Relaxed point defects in C2O5F2 (P41212)

Each is one defect in a periodic cell, named by the atoms that it adds and removes. Nearby atoms may have rearranged, and its site needn't be the most stable one. Unless it was free, the lattice is the bulk crystal's, which may come from another functional.

B in place of one C atom (BC15F16O40, charge -1), loosely relaxed in r2SCAN+rVV10:
72
Lattice="5.9971 5.9971 0 -5.9971 5.9971 0 0 0 11.7872" pbc="T T T"
O 3.529 3.843 0.01
F 0.429 10.406 0.072
O -1.956 2.585 0.357
F 0.307 4.544 0.393
C -4.311 4.481 0.5
O -1.929 8.333 0.453
C 1.39 4.017 1.109
O 0.996 7.75 1.283
O 0.889 2.704 1.459
O -3.956 4.958 1.525
O 1.948 4.715 1.943
C 1.299 7.335 2.35
O 5.045 5.649 2.357
B 1.35 1.981 2.492
O -1.133 5.569 2.52
O -0.779 1.016 2.806
F 2.532 7.315 2.852
F -1.408 9.656 2.915
F -1.9 3.659 3.036
O -0.84 6.907 2.976
F -3.4 7.986 2.951
O 0.587 1.07 3.229
C 4.546 4.906 3.369
O 0.529 6.88 3.384
C -1.736 4.888 3.518
O 1.083 9.826 4.213
O 4.152 5.224 4.448
O 0.713 3.808 4.463
O -2.089 5.24 4.6
C 1.429 10.186 5.287
C 1.322 4.207 5.398
O 3.525 8.033 5.411
O -2.438 8.061 5.468
F -4.699 5.416 5.78
F 1.363 5.474 5.808
F -0.502 1.411 5.893
O 2.164 8.125 5.872
O -3.801 8.168 5.892
F -0.486 7.407 5.978
O 2.076 3.545 6.313
O 2.004 9.481 6.304
C -1.739 7.406 6.428
C 4.256 7.406 6.368
O -0.82 3.945 7.27
O -2.102 6.897 7.436
O 3.917 6.931 7.403
O -0.935 9.873 7.364
C -1.176 4.396 8.311
O -4.966 6.456 8.377
O 0.997 6.465 8.398
C -1.254 10.386 8.387
F -2.432 4.387 8.749
F 1.633 8.443 8.826
O 0.852 11.104 8.821
F 1.702 2.394 8.915
F 3.51 4.428 8.874
O 0.894 5.112 8.873
O -0.469 4.989 9.301
C 1.655 7.208 9.332
O -0.502 11.041 9.306
C -4.426 7.166 9.411
O -0.968 2.228 10.081
O -0.984 8.24 10.147
O 2.186 6.882 10.337
O -4.114 6.814 10.498
C -1.321 1.893 11.167
C -1.357 7.798 11.204
O -3.589 3.921 11.277
O 2.25 3.735 11.549
F -1.194 6.481 11.489
O -2.205 3.919 11.668
F 4.873 6.685 11.684

B in place of one C atom (BC15F16O40, charge +1), loosely relaxed in r2SCAN+rVV10:
72
Lattice="5.9971 5.9971 0 -5.9971 5.9971 0 0 0 11.7872" pbc="T T T"
F 0.544 10.838 0.015
O -2.167 9.819 0.129
F 0.495 4.508 0.174
C -4.184 4.784 0.218
O -2.028 2.477 0.366
O -2.017 8.445 0.511
C 1.752 4.586 0.613
O -3.611 5.478 1.099
O 0.802 1.27 1.488
O 0.78 8.331 1.465
O 2.105 5.138 1.601
B -4.139 6.548 1.91
C 1.204 7.805 2.446
O -0.918 5.613 2.614
O 5.019 5.331 2.657
O 4.893 6.932 2.762
F 2.48 7.825 2.807
O 0.023 1.412 2.953
F -1.627 3.667 3.036
F -3.49 6.691 3.033
O -0.804 6.966 3.08
F -1.736 9.456 3.282
O 0.581 7.111 3.427
C 4.252 4.766 3.589
C -1.442 4.858 3.619
O 1.299 10.03 4.151
O 0.929 3.771 4.33
O 3.669 5.247 4.508
O -1.756 5.138 4.725
C 1.576 10.296 5.278
C 1.334 4.151 5.381
O 3.49 8.034 5.4
O -2.54 7.978 5.519
F 1.231 5.392 5.838
F -4.493 5.516 5.804
O 2.123 8.16 5.818
F -0.572 1.308 5.871
F -0.544 7.466 6.031
O -3.895 8.094 5.985
O 1.995 9.507 6.298
O 1.95 3.466 6.383
C 4.193 7.402 6.376
C -1.78 7.459 6.519
O -0.905 10.092 7.149
O -0.884 3.947 7.3
O 3.854 6.986 7.434
O -2.093 7.057 7.594
C -1.234 10.463 8.225
C -1.233 4.406 8.334
O 1.003 6.418 8.424
O -4.948 6.462 8.388
F 3.54 4.407 8.74
F -2.487 4.418 8.792
O 0.87 11.087 8.807
O 0.856 5.078 8.927
F 1.653 8.396 8.855
F 1.705 2.401 8.97
O -0.489 11.002 9.239
O -0.514 4.988 9.335
C -4.375 7.152 9.392
C 1.596 7.176 9.375
O -1.093 2.057 10.066
O -0.839 8.219 10.32
O 2.019 6.875 10.447
O -3.999 6.773 10.465
C -1.506 1.694 11.109
O -3.591 3.909 11.28
C -1.308 7.803 11.324
O 2.471 3.915 11.459
F 4.486 6.474 11.608
O -2.124 3.78 11.749
F -1.225 6.548 11.763

B in place of one C atom (BC15F16O40, atomic moments summing to 0.8 μB), loosely relaxed in r2SCAN+rVV10:
72
Lattice="5.9971 5.9971 0 -5.9971 5.9971 0 0 0 11.7872" pbc="T T T"
F 0.459 10.63 0.11
O -2.022 2.618 0.345
F 0.429 4.156 0.282
O -2.053 8.415 0.273
C -4.271 4.663 0.506
C 1.107 3.798 1.382
O 0.912 7.99 1.354
O -3.873 5.164 1.505
O 0.661 2.601 1.736
O 1.922 4.503 1.896
C 1.255 7.492 2.373
O -1.092 5.533 2.521
O 4.924 5.594 2.473
B 1.236 1.819 2.728
F 2.511 7.416 2.811
F -1.515 9.569 2.919
O -0.889 0.911 3.019
F -1.894 3.631 3.017
O -0.855 6.881 2.96
F -3.471 7.816 2.973
O 0.489 0.913 3.435
O 0.523 6.901 3.357
C 4.449 4.785 3.457
C -1.728 4.855 3.512
O 1.066 9.827 4.203
O 0.795 3.708 4.392
O 4.055 5.048 4.547
O -2.087 5.215 4.584
C 1.449 10.158 5.277
C 1.312 4.113 5.386
O 3.573 7.983 5.41
O -2.466 8 5.481
F -4.638 5.383 5.791
F 1.282 5.373 5.794
O 2.192 8.08 5.794
O -3.823 8.08 5.922
F -0.479 1.363 5.998
F -0.498 7.376 5.964
O 2.01 3.456 6.339
O 2.034 9.425 6.262
C 4.254 7.365 6.409
C -1.727 7.425 6.468
O -0.714 9.925 7.148
O -0.84 3.995 7.267
O 3.865 6.894 7.427
O -2.053 7.019 7.534
C -1.124 10.362 8.171
C -1.172 4.446 8.315
O -4.94 6.5 8.398
O 1.033 6.495 8.353
F 3.609 4.273 8.581
F -2.418 4.463 8.777
O -5.097 5.144 8.836
O 0.925 5.149 8.838
F 1.668 8.47 8.777
F 1.604 2.478 8.964
O -0.49 11.012 9.181
O -0.431 5.019 9.3
C 1.655 7.249 9.302
C -4.509 7.243 9.453
O -1.063 2.208 10.067
O -0.726 8.12 10.236
O 2.138 6.941 10.341
O -4.258 6.926 10.569
O 2.884 4.505 11.127
C -1.424 1.896 11.155
C -1.297 7.757 11.231
O -3.598 4.034 11.291
O 3.988 4.109 11.4
O -2.216 3.962 11.654
F -1.248 6.476 11.671
F 4.748 6.691 11.699

One interstitial H atom (C16F16HO40, charge +1), loosely relaxed in r2SCAN+rVV10:
73
Lattice="5.9971 5.9971 0 -5.9971 5.9971 0 0 0 11.7872" pbc="T T T"
C -4.047 4.463 0.081
O -2.133 9.8 0.122
F 0.537 4.589 0.173
O -1.796 2.277 0.399
O -2.018 8.427 0.499
C 1.8 4.638 0.598
O -3.598 5.213 0.958
H -4.213 6.096 1.166
O 0.809 8.309 1.418
O 1.005 1.092 1.551
O 2.167 5.181 1.587
C 1.189 7.827 2.438
O -0.937 5.643 2.549
O 4.948 5.558 2.61
C 1.076 1.303 2.749
O 4.858 6.937 2.9
F 2.445 7.864 2.861
F -1.541 3.668 3.018
O -0.854 7.004 3
F -1.67 9.599 3.159
O 0.51 7.174 3.414
F -3.789 7.512 3.365
C -1.496 4.896 3.54
O 0.089 1.31 3.623
C 4.278 4.854 3.589
O 1.199 10.13 4.135
O 0.97 3.918 4.366
O -1.923 5.215 4.599
O 3.767 5.248 4.578
C 1.511 10.386 5.257
C 1.357 4.293 5.427
O 3.451 8.083 5.49
O -2.561 8.11 5.581
F -4.525 5.613 5.776
O 2.06 8.248 5.791
F 1.274 5.537 5.876
F -0.579 7.489 6.023
O 2.082 2.239 6.06
F -0.665 1.339 6.154
O 1.939 9.6 6.272
O 1.948 3.61 6.444
C -1.806 7.502 6.534
C 4.065 7.461 6.535
O -0.97 10.152 7.084
O -0.882 4.016 7.218
O -2.119 7.043 7.584
O 3.625 7.067 7.564
C -1.234 10.487 8.19
C -1.243 4.376 8.289
O -4.944 6.501 8.321
O 0.915 6.409 8.458
F -2.495 4.305 8.741
O -5.105 5.113 8.66
F 3.568 4.411 8.767
O 0.827 5.053 8.929
F 1.519 8.385 8.921
F 1.722 2.405 8.996
O -0.441 10.994 9.175
O -0.541 4.9 9.33
C -4.334 7.13 9.351
C 1.53 7.148 9.41
O -0.934 1.892 10.075
O -0.956 8.17 10.244
O -3.919 6.692 10.382
O 2.01 6.826 10.451
C -1.294 1.521 11.136
O -3.364 3.582 11.207
C -1.376 7.767 11.276
O 2.501 3.94 11.456
F 0.714 10.481 11.49
F 4.733 6.29 11.62
O -1.97 3.585 11.743
F -1.285 6.518 11.719

One interstitial H atom (C16F16HO40, charge -1), loosely relaxed in r2SCAN+rVV10:
73
Lattice="5.9971 5.9971 0 -5.9971 5.9971 0 0 0 11.7872" pbc="T T T"
F 4.595 6.759 0.032
F 0.465 4.768 0.129
O -1.858 7.746 0.147
O 3.843 4.196 0.235
F 0.45 10.617 0.249
H -1.937 9.155 0.256
O -1.993 2.751 0.453
C -4.279 4.659 0.627
C 1.709 4.772 0.647
O 0.801 2.284 1.536
O 1.008 8.16 1.47
O -3.883 5.097 1.659
O 1.967 5.288 1.697
C 1.232 1.739 2.492
O -1.014 5.654 2.474
C 1.286 7.655 2.502
O 5.023 5.645 2.56
O -0.842 7.004 2.94
F -3.492 7.722 2.877
F -1.673 3.699 2.984
F 2.508 7.619 3.042
F -1.597 9.648 2.97
O -0.804 0.967 3.114
O 0.499 7.06 3.442
O 0.584 1.033 3.465
C -1.624 4.942 3.45
C 4.426 4.867 3.495
O 0.971 3.904 4.337
O 0.985 9.889 4.389
O -2.056 5.284 4.504
O 3.992 5.157 4.565
C 1.456 4.248 5.364
O -2.382 8.09 5.441
C 1.447 10.22 5.431
O 3.604 8.047 5.486
F 1.454 5.49 5.834
O -3.756 8.174 5.841
F -4.6 5.448 5.941
O 2.235 8.146 5.907
F -0.439 1.391 5.997
F -0.443 7.404 5.971
O 2.091 3.523 6.322
C -1.706 7.385 6.392
O 2.095 9.495 6.38
C 4.306 7.395 6.451
O -0.701 4.01 7.105
O -2.103 6.832 7.359
O -0.754 9.864 7.383
O 3.947 6.903 7.467
C -1.056 4.369 8.185
O 1.104 6.462 8.373
C -1.146 10.27 8.429
O -4.937 6.378 8.543
F -2.3 4.278 8.628
O 1.024 5.092 8.768
F 3.596 4.19 8.858
F 1.702 8.425 8.914
F 1.483 2.405 9.013
O 0.894 11.049 9.054
O -0.336 4.889 9.206
C 1.589 7.2 9.419
O -0.494 10.926 9.42
C -4.733 7.221 9.599
O -0.794 8.016 9.935
O -1.295 2.197 10.109
F -2.186 6.321 10.296
O 1.934 6.865 10.502
O -4.748 7.014 10.76
C -1.528 7.487 10.763
C -1.541 1.945 11.245
O -3.597 4.115 11.371
O 2.47 4.139 11.567
O -2.203 4.07 11.703

One interstitial H atom (C16F16HO40, atomic moments summing to 0.8 μB), loosely relaxed in r2SCAN+rVV10:
73
Lattice="5.9971 5.9971 0 -5.9971 5.9971 0 0 0 11.7872" pbc="T T T"
O -2.056 3.789 0.118
F 0.364 5.11 0.109
F 0.686 10.805 0.146
C 1.654 4.802 0.206
O -1.991 2.413 0.487
O -1.778 7.811 0.486
C -4.063 4.716 0.603
O -1.228 9.125 0.711
H -0.295 8.889 0.895
O 1.061 7.497 1.056
O 2.249 5.536 1.219
O 0.792 2.078 1.391
O -3.674 5.192 1.618
C 1.84 6.76 1.575
C 1.221 1.668 2.417
O -0.86 5.458 2.724
O 4.984 5.586 2.723
F 2.53 7.083 2.667
F -3.515 7.742 2.822
O -0.813 0.962 3.113
F -1.644 3.49 3.051
F -1.814 9.708 3.33
O -1.008 7.153 3.404
O 0.573 1.056 3.453
C -1.661 4.773 3.493
O 0.075 7.619 3.63
C 4.415 4.94 3.772
O 1.291 3.981 4.157
O -2.325 5.11 4.433
O 0.867 10.005 4.378
O 4.112 5.333 4.851
C 1.541 4.321 5.266
O 3.427 8.104 5.421
C 1.351 10.328 5.412
O -2.576 8.011 5.591
F 1.441 5.569 5.721
O 2.046 2.224 5.946
F -4.671 5.558 5.918
O 2.075 8.225 5.889
F -0.572 1.599 5.958
F -0.703 7.206 6.187
O 1.964 3.602 6.339
C 4.18 7.561 6.419
O 1.983 9.58 6.356
C -1.951 7.379 6.62
O -0.889 4.21 7.066
O -0.871 9.831 7.358
O 3.851 7.128 7.474
O -2.365 7.009 7.668
C -1.125 4.477 8.199
O 1.032 6.581 8.288
O -5.17 6.467 8.362
C -1.206 10.248 8.42
O 1.002 5.182 8.613
F 1.297 2.504 8.76
F -2.303 4.327 8.792
F 3.575 4.129 8.941
F 1.667 8.512 8.911
O 0.836 11.128 8.867
O -0.303 4.96 9.171
C 1.299 1.302 9.334
C 1.668 7.242 9.287
O -0.499 10.914 9.369
O -1.062 2.112 10.185
O -0.799 7.96 10.201
O 2.154 6.827 10.289
O -4.345 7.052 10.434
F -1.945 6.184 10.918
C -1.441 7.414 11.045
C -1.425 1.719 11.241
O 2.214 3.975 11.377
O -3.418 3.974 11.454
F 4.642 6.468 11.684

One F vacancy (C16F15O40, charge +1), loosely relaxed in r2SCAN+rVV10:
71
Lattice="5.9971 5.9971 0 -5.9971 5.9971 0 0 0 11.7872" pbc="T T T"
O -2.14 3.769 0.09
F 0.586 10.736 0.062
O -1.971 9.543 0.243
C 1.811 4.681 0.306
O -2.091 2.39 0.469
O -1.92 8.316 0.509
C -4.181 4.634 0.562
O 1.539 5.298 1.249
O 0.825 2.048 1.34
O 0.611 8.207 1.364
O -3.827 5.083 1.603
C 1.161 1.607 2.391
C 1.019 7.762 2.395
O -1.061 5.542 2.541
O 4.923 5.529 2.534
F 2.274 7.834 2.801
O 5.069 6.899 2.942
F -3.596 7.629 2.869
O -1.005 6.9 2.973
F -1.609 3.553 3.051
F -1.71 9.577 3.083
O 0.436 1.009 3.372
O 0.367 7.091 3.369
C -1.611 4.785 3.542
C 4.4 4.818 3.574
O 1.116 3.882 4.201
O 0.935 9.886 4.319
O -2.025 5.118 4.6
O 4.053 5.163 4.652
C 1.464 4.213 5.29
O 3.488 8.012 5.431
C 1.389 10.215 5.368
O -2.493 8.003 5.476
F 1.389 5.447 5.771
F -0.535 1.423 5.944
F -4.634 5.449 5.863
O -3.865 8.117 5.887
O 2.128 8.124 5.868
F -0.535 7.378 6.002
O 1.993 3.483 6.309
O 2.014 9.481 6.326
C 4.224 7.432 6.424
C -1.774 7.429 6.478
O -0.859 3.991 7.208
O -0.783 10.013 7.259
O -2.115 7.027 7.543
O 3.89 7.002 7.479
C -1.165 4.39 8.28
O 1.082 6.419 8.32
C -1.132 10.427 8.314
O -4.924 6.48 8.478
F -2.382 4.349 8.812
F 3.625 4.377 8.795
O 0.953 5.064 8.768
F 1.685 8.394 8.824
F 1.751 2.436 8.927
O -5.043 5.115 8.917
O -0.394 4.961 9.255
C 1.613 7.17 9.319
O -0.413 10.995 9.325
C -4.252 7.201 9.405
O -0.846 8.043 10.213
O -0.925 2.069 10.285
O -3.733 6.86 10.426
O 1.935 6.856 10.422
O 2.113 4.034 11.154
C -1.232 7.543 11.196
C -1.45 1.69 11.279
O -3.486 3.959 11.398
F -1.187 6.337 11.659
F 4.495 6.421 11.694

One F vacancy (C16F15O40, charge -1), loosely relaxed in r2SCAN+rVV10:
71
Lattice="5.9971 5.9971 0 -5.9971 5.9971 0 0 0 11.7872" pbc="T T T"
O -1.928 3.88 0.006
F 0.735 10.629 0.088
O -1.807 2.509 0.407
O -2.361 8.429 0.442
O 3.644 3.901 0.53
C 2.22 4.411 0.605
C -4.048 4.49 0.594
O 0.869 8.031 1.194
O 0.978 1.401 1.26
O 2.263 5.366 1.398
O -3.734 4.751 1.712
C 1.248 7.578 2.22
C 1.227 1.262 2.403
O -0.905 5.403 2.405
O 5 5.399 2.546
F 2.468 7.712 2.732
O -0.806 6.791 2.779
O 5.073 6.791 2.915
F -1.507 3.465 3.033
F -3.571 7.377 2.978
F -1.71 9.476 3.138
O 0.549 6.947 3.213
O 0.394 0.96 3.447
C -1.498 4.737 3.421
C 4.296 4.754 3.502
O 0.9 9.901 4.331
O 0.957 3.851 4.355
O -1.951 5.13 4.45
O 3.789 5.176 4.495
C 1.403 10.25 5.345
C 1.393 4.235 5.387
O 3.465 8.018 5.426
O -2.529 8.047 5.478
F -4.562 5.503 5.802
F 1.324 5.482 5.843
F -0.594 1.331 5.949
F -0.547 7.427 5.9
O 2.106 8.162 5.862
O 2.127 2.179 5.986
O 2.026 9.525 6.312
O 2.023 3.55 6.383
C -1.772 7.428 6.419
C 4.16 7.389 6.411
O -0.778 3.947 7.317
O -0.996 9.959 7.348
O 3.79 6.951 7.449
O -2.078 6.949 7.461
O -5.017 6.587 8.302
C -1.149 4.386 8.359
C -1.251 10.461 8.399
O 0.914 6.55 8.46
O -5.128 5.211 8.669
F -2.407 4.34 8.786
F 1.686 2.504 8.903
O 0.886 5.188 8.936
F 1.525 8.541 8.859
F 3.549 4.489 8.966
C -4.378 7.243 9.322
O -0.439 11.106 9.267
O -0.469 5.002 9.355
C 1.58 7.308 9.376
O -0.967 2.142 10.072
O -3.943 6.813 10.332
O 2.14 7.001 10.37
O -0.958 8.543 10.4
C -1.306 1.786 11.155
C -1.548 7.998 11.288
O -3.294 4.022 11.353
F -1.444 6.662 11.493
F 4.735 6.54 11.604
O 1.385 3.86 11.697

One F vacancy (C16F15O40, atomic moments summing to 0.8 μB), loosely relaxed in r2SCAN+rVV10:
71
Lattice="5.9971 5.9971 0 -5.9971 5.9971 0 0 0 11.7872" pbc="T T T"
O -2.004 3.833 0.052
F 0.689 10.688 0.07
O -2.059 8.476 0.296
O -1.917 2.461 0.452
C -4.093 4.556 0.589
C 1.508 4.714 0.658
O 0.957 1.744 1.34
O 0.755 8.133 1.326
O 1.962 5.287 1.573
O -3.773 4.888 1.684
C 1.223 1.389 2.439
C 1.125 7.73 2.381
O -0.94 5.504 2.494
O 4.917 5.469 2.473
O 5.075 6.827 2.919
O -0.911 6.878 2.91
F 2.358 7.843 2.858
F -1.479 3.519 3.022
F -3.564 7.41 2.992
F -1.808 9.532 2.964
O 0.417 0.9 3.422
O 0.437 7.089 3.362
C -1.526 4.765 3.479
C 4.309 4.765 3.462
O 1.045 3.841 4.282
O 0.869 9.866 4.347
O -2.003 5.108 4.509
O 3.924 5.114 4.529
C 1.445 4.205 5.339
O 3.471 8.017 5.435
C 1.369 10.219 5.365
O -2.495 8.005 5.494
F -4.616 5.47 5.824
F 1.388 5.453 5.792
F -0.553 1.407 5.924
O -3.856 8.131 5.942
O 2.116 8.138 5.892
F -0.534 7.375 5.994
O 2.01 9.504 6.327
O 2.02 3.503 6.352
C 4.208 7.423 6.413
C -1.766 7.436 6.488
O -0.837 4.013 7.201
O -0.866 10.003 7.263
O 3.879 6.978 7.463
O -2.098 7.04 7.558
C -1.148 4.435 8.268
C -1.163 10.417 8.336
O -4.987 6.532 8.39
O 1.077 6.502 8.365
F -2.375 4.403 8.777
O 0.953 5.13 8.763
O -5.06 5.153 8.784
F 1.649 2.485 8.938
F 3.618 4.367 8.87
F 1.741 8.441 8.915
O -0.398 5.014 9.24
O -0.398 11 9.294
C -4.334 7.223 9.362
C 1.683 7.193 9.368
O -0.984 2.099 10.154
O -0.754 8.073 10.21
O -3.824 6.84 10.363
O 2.099 6.821 10.416
C -1.372 1.741 11.217
C -1.297 7.715 11.198
O -3.357 4 11.379
O 1.036 4.143 11.546
F -1.296 6.492 11.701
F 4.659 6.494 11.677
O -2.089 9.756 11.704
